Relaxed surfaces of ZnGaInS4 (I-4)

Miller indices refer to the conventional cell with roughly a = 5.3 Å, c = 11.0 Å. A slab's termination, or an adsorbate's site, needn't be the most stable one. Unless it was free, the lattice is the bulk crystal's, which may come from another functional.

A (100) slab (4 Ga, 4 In, 16 S and 4 Zn atoms), relaxed in r2SCAN+rVV10:
28
Lattice="5.293 0 0 0 10.9828 0 0 0 25.2088" pbc="T T F"
S 4.107 1.197 7.025
S 1.215 4.287 7.157
In 2.686 2.663 8.229
Zn 4.997 0.398 8.863
Ga 0.328 5.07 8.962
S 1.41 6.858 9.81
S 3.82 9.629 9.847
S 1.345 1.422 10.041
S 3.952 4.098 10.005
Ga 2.617 0.002 11.259
Zn 2.674 5.53 11.315
In 5.272 8.249 11.298
S 4.059 1.356 12.435
S 1.188 4.158 12.512
S 1.458 9.65 12.697
S 3.881 6.847 12.774
Zn 5.265 0.039 13.894
In 2.667 2.758 13.911
Ga 0.029 5.493 13.95
S 1.302 6.913 15.168
S 3.987 9.589 15.204
S 1.237 1.367 15.399
S 4.12 4.138 15.362
Ga 2.318 10.561 16.247
Zn 2.943 5.89 16.346
In 5.254 8.155 16.98
S 1.432 9.779 18.052
S 3.832 6.689 18.184

A (102) slab (6 Ga, 6 In, 24 S and 6 Zn atoms), relaxed in r2SCAN+rVV10 with the first 14 atoms held:
42
Lattice="5.293 0 0 0 15.2541 0 0 0 24.0709" pbc="T T F"
S 3.828 9.753 11.044
S 4.062 13.571 10.981
Ga 0 3.954 11.097
In 0 7.767 11.097
Zn 0 11.581 11.097
S 4.111 1.998 11.177
S 3.878 5.748 11.185
S 1.182 0.289 12.95
S 1.415 4.107 12.886
Zn 2.647 2.117 13.002
Ga 2.647 9.744 13.002
In 2.647 13.558 13.002
S 1.465 7.788 13.083
S 1.231 11.538 13.09
S 4.314 9.394 6.461
S 3.978 1.888 7.018
S 3.848 5.805 7.182
S 3.825 13.392 7.252
Ga 4.955 7.579 7.594
In 5.024 11.298 7.64
Zn 5.012 0.126 7.769
In 2.759 2.118 9.064
S 1.157 4.004 9.127
Zn 2.668 5.777 9.122
S 1.368 7.865 9.051
Ga 2.606 13.461 9.219
S 1.506 11.43 9.292
S 1.305 0.015 9.367
S 3.968 6.051 14.783
S 4.089 9.932 14.774
Zn 5.271 7.938 14.886
Ga 0.036 0.256 14.997
S 3.822 2.02 15.02
In 0.068 3.894 14.965
S 4.091 13.518 14.993
Ga 2.343 6.048 16.264
In 2.404 10.129 16.523
Zn 2.357 13.767 16.528
S 1.192 0.361 16.851
S 1.266 7.939 16.885
S 1.446 4.223 16.968
S 1.613 11.954 17.674

A (100) slab (6 Ga, 6 In, 24 S and 6 Zn atoms), relaxed in r2SCAN+rVV10 with the first 18 atoms held:
42
Lattice="5.293 0 0 0 10.9828 0 0 0 30.5019" pbc="T T F"
S 4.062 1.353 12.463
S 1.182 4.139 12.512
S 3.878 6.844 12.746
S 1.465 9.63 12.697
Zn 0 0 13.928
In 2.647 2.746 13.928
Ga 0 5.491 13.928
S 1.415 6.844 15.11
S 3.828 9.63 15.159
S 4.111 4.139 15.343
S 1.231 1.353 15.392
Ga 2.647 0 16.574
Zn 2.647 5.491 16.574
In 0 8.237 16.574
S 4.062 1.353 17.756
S 1.182 4.139 17.805
S 3.878 6.844 18.039
S 1.465 9.63 17.99
S 4.106 1.182 7.026
S 1.214 4.273 7.153
In 2.683 2.648 8.228
Zn 4.999 0.395 8.866
Ga 0.323 5.056 8.955
S 1.41 6.842 9.799
S 3.812 9.632 9.848
S 3.951 4.079 10.002
S 1.347 1.417 10.05
Ga 2.627 0.008 11.277
Zn 2.666 5.507 11.305
In 5.281 8.253 11.275
Zn 5.274 0.016 19.197
In 2.659 2.761 19.226
Ga 0.02 5.499 19.225
S 1.3 6.908 20.452
S 3.989 9.57 20.5
S 1.237 1.351 20.703
S 4.128 4.14 20.654
Ga 2.324 10.547 21.547
Zn 2.941 5.887 21.636
In 5.256 8.139 22.274
S 1.432 9.765 23.349
S 3.834 6.673 23.476
